Relaxed point defects in Ti4C3N (Pm-3m)

Each is one defect in a periodic cell, named by the atoms that it adds and removes. Nearby atoms may have rearranged, and its site needn't be the most stable one. Unless it was free, the lattice is the bulk crystal's, which may come from another functional.

Cu in place of one Ti atom (C27CuN9Ti35), relaxed in r2SCAN:
72
Lattice="0 -4.3011 -8.6023 -8.6023 0 4.3011 -4.3011 8.6023 0" pbc="T T T"
C -2.152 -0.01 -8.593
Ti -4.354 -2.159 -6.455
N -2.301 -2.148 -6.453
C -4.315 0.014 -6.453
Ti -2.163 -0.044 -6.454
C -4.301 4.304 -6.452
N -6.453 2.154 -6.449
Ti -4.305 2.151 -6.444
Ti -6.467 4.334 -6.45
Ti -8.603 -4.273 -4.27
Ti -6.452 -2.151 -4.259
C -4.301 -2.151 -4.301
C -8.608 -2.15 -4.295
Ti -2.151 -2.15 -4.344
Ti -8.606 -0.028 -4.276
C -6.456 -0.01 -4.291
Ti -4.301 -0.002 -4.301
C -2.147 -0.01 -4.314
Ti -10.751 2.15 -4.275
C -8.604 2.15 -4.296
Ti -6.452 2.151 -4.301
C -4.3 2.151 -4.307
C -10.756 4.311 -4.289
Ti -8.602 4.303 -4.302
C -6.447 4.312 -4.311
Ti -4.298 4.33 -4.326
Cu -8.602 -2.151 -2.151
Ti -6.437 -0.033 -2.152
C -4.288 0.004 -2.152
Ti -2.134 0.006 -2.153
N -6.451 2.147 -2.153
N -10.753 2.151 -2.151
Ti -8.598 2.151 -2.158
Ti -4.294 2.156 -2.163
N -2.152 2.151 -2.152
Ti -6.433 4.314 -2.157
C -4.299 4.303 -2.153
N -6.432 6.453 -2.153
N -6.301 -2.153 -2.15
C -8.602 -0.003 -2.15
Ti -10.74 4.345 -2.149
C -8.588 4.287 -2.15
Ti -8.55 6.46 -2.148
Ti -4.289 6.46 -2.139
C -8.596 -2.151 -0.006
Ti -8.601 -0.028 -0.031
C -6.454 -0.011 -0.011
Ti -4.301 0 0
C -2.149 0.011 0.011
C -8.605 2.149 0.004
Ti -6.463 2.145 -0.025
Ti -10.755 2.152 -0.026
C -4.316 2.15 -0.006
Ti -2.167 2.151 0.029
C -10.751 4.312 -0.01
Ti -8.594 4.304 -0.002
C -6.452 4.301 0
Ti -4.309 4.298 0.002
Ti -10.736 6.452 -0.029
C -8.587 6.452 0.006
Ti -6.441 6.457 0.025
C -4.299 6.453 -0.004
Ti -8.614 2.143 2.139
C -8.602 0 2.151
Ti -6.468 -0.006 2.153
N -6.472 2.149 2.153
Ti -10.753 4.301 2.151
C -8.605 4.3 2.153
Ti -6.47 4.288 2.157
Ti -8.61 6.446 2.163
N -10.751 6.451 2.152
C -8.616 8.598 2.152

Cu in place of one C atom (C26CuN9Ti36), relaxed in r2SCAN:
72
Lattice="0 -4.3011 -8.6023 -8.6023 0 4.3011 -4.3011 8.6023 0" pbc="T T T"
C -4.301 0 -6.452
N -6.451 2.151 -6.455
Ti -4.293 2.159 -6.462
Ti -6.452 4.301 -6.452
C -4.295 4.3 -6.454
Ti -4.31 -2.159 -6.442
N -2.151 -2.151 -6.449
Ti -2.155 -0.021 -6.438
C -8.598 -2.157 -4.302
C -4.306 -2.154 -4.3
Ti -2.131 -2.13 -4.299
C -0.003 -2.15 -4.301
Ti -6.446 -1.962 -4.294
Ti -8.602 0 -4.301
C -6.451 0.026 -4.304
Ti -4.283 0.018 -4.304
C -2.15 -0.003 -4.302
Ti -10.758 1.962 -4.308
Ti -6.435 2.142 -4.298
C -4.3 2.15 -4.298
Ti -2.149 2.138 -4.28
C -8.606 2.157 -4.301
Cu -10.753 4.301 -4.301
Ti -8.421 4.3 -4.297
C -6.428 4.306 -4.299
Ti -4.313 4.301 -4.28
Ti -8.596 -2.161 -2.157
C -4.302 0.003 -2.151
Ti -2.167 0.005 -2.171
Ti -8.618 2.161 -2.157
N -6.447 2.155 -2.152
Ti -4.301 2.151 -2.151
C -8.605 4.301 -2.151
C -4.3 4.298 -2.15
Ti -8.604 6.441 -2.159
N -6.452 6.452 -2.151
N -6.451 -2.144 -2.148
C -8.603 0.001 -2.147
Ti -6.451 0.023 -2.147
N -10.754 2.142 -2.142
N -2.155 2.146 -2.149
Ti -6.435 4.296 -2.13
Ti -4.3 6.462 -2.142
Ti -10.754 4.296 -1.959
Ti -8.622 0.003 -0.022
C -6.455 0.002 -0.025
Ti -4.289 0 -0.021
C -2.174 -0.005 -0.002
Ti -0.181 0.001 -0.004
C -8.602 2.151 0
Ti -6.453 2.164 -0.021
C -4.302 2.151 -0.003
Ti -2.167 2.159 -0.003
C -10.75 4.3 0.025
Ti -8.583 4.298 0.022
C -6.452 4.304 0
Ti -4.32 4.283 0.003
C -2.151 4.275 0.003
Ti -6.471 6.431 -0.003
Ti -10.753 6.452 0
C -8.6 6.451 0
C -4.296 6.455 -0.001
Ti -6.451 0.005 1.959
N -6.451 2.159 2.142
Ti -10.754 4.278 2.147
C -8.602 4.3 2.147
Ti -6.447 4.322 2.137
N -10.753 6.445 2.148
C -8.6 0 2.151
C -4.308 0.001 2.153
Ti -8.587 2.14 2.157
Ti -8.609 6.462 2.157

Cu in place of one N atom (C27CuN8Ti36), relaxed in r2SCAN:
72
Lattice="0 -4.3011 -8.6023 -8.6023 0 4.3011 -4.3011 8.6023 0" pbc="T T T"
N -2.182 -2.154 -6.454
Ti -4.271 -2.148 -6.466
C -4.3 0.002 -6.454
Ti -2.165 0.03 -6.455
Ti -4.322 2.137 -6.455
N -6.453 2.152 -6.451
C -8.597 4.299 -6.453
Ti -6.463 4.273 -6.454
C -4.306 4.297 -6.453
Ti -6.448 -2.147 -4.517
Ti -8.598 -4.291 -4.294
C -4.3 -2.15 -4.304
Ti -2.151 -2.151 -4.301
C -8.606 -2.15 -4.306
Ti -8.592 -0.007 -4.297
C -6.451 0.005 -4.305
Ti -4.308 -0.004 -4.291
C -2.152 0.005 -4.299
Ti -10.756 2.136 -4.331
C -8.6 2.15 -4.306
Ti -2.152 2.139 -4.273
Ti -6.45 2.162 -4.33
C -4.301 2.151 -4.301
C -10.753 4.298 -4.302
Ti -8.608 4.306 -4.296
C -6.451 4.296 -4.303
Ti -4.294 4.305 -4.311
C -4.302 6.451 -4.298
Cu -6.452 -2.151 -2.151
Ti -8.819 -2.146 -2.154
C -8.605 0.001 -2.151
N -2.149 2.149 -2.152
Ti -8.602 2.151 -2.151
N -6.449 2.182 -2.154
Ti -10.756 4.085 -2.155
C -8.599 4.3 -2.15
C -4.296 0.004 -2.15
Ti -2.139 0.028 -2.149
Ti -6.448 0.216 -2.146
N -10.755 2.119 -2.147
Ti -4.28 2.165 -2.147
Ti -6.437 4.271 -2.148
C -4.302 4.299 -2.148
Ti -8.386 6.448 -2.147
Ti -4.331 6.449 -2.136
N -6.42 6.455 -2.148
Ti -8.597 -0.005 -0.005
C -6.451 0.003 0.001
Ti -4.305 -0.01 -0.007
C -2.151 0 0
C -8.604 2.152 0.005
Ti -6.449 2.165 0.03
C -4.299 2.153 0.001
Ti -2.165 2.154 -0.021
C -10.754 4.296 0.004
Ti -8.613 4.308 -0.004
C -6.449 4.3 0.002
Ti -4.301 4.301 0
C -2.153 4.302 -0.002
Ti -6.438 6.448 0.021
C -4.303 6.449 -0.001
C -8.598 6.451 0.005
Ti -10.757 6.448 0.216
Ti -8.631 2.152 2.139
N -6.455 2.153 2.119
Ti -6.448 4.322 2.137
C -8.608 0.002 2.152
Ti -6.452 0 2.151
Ti -10.756 4.28 2.165
C -8.602 4.301 2.151
N -10.749 6.449 2.182
Ti -8.574 6.45 2.162
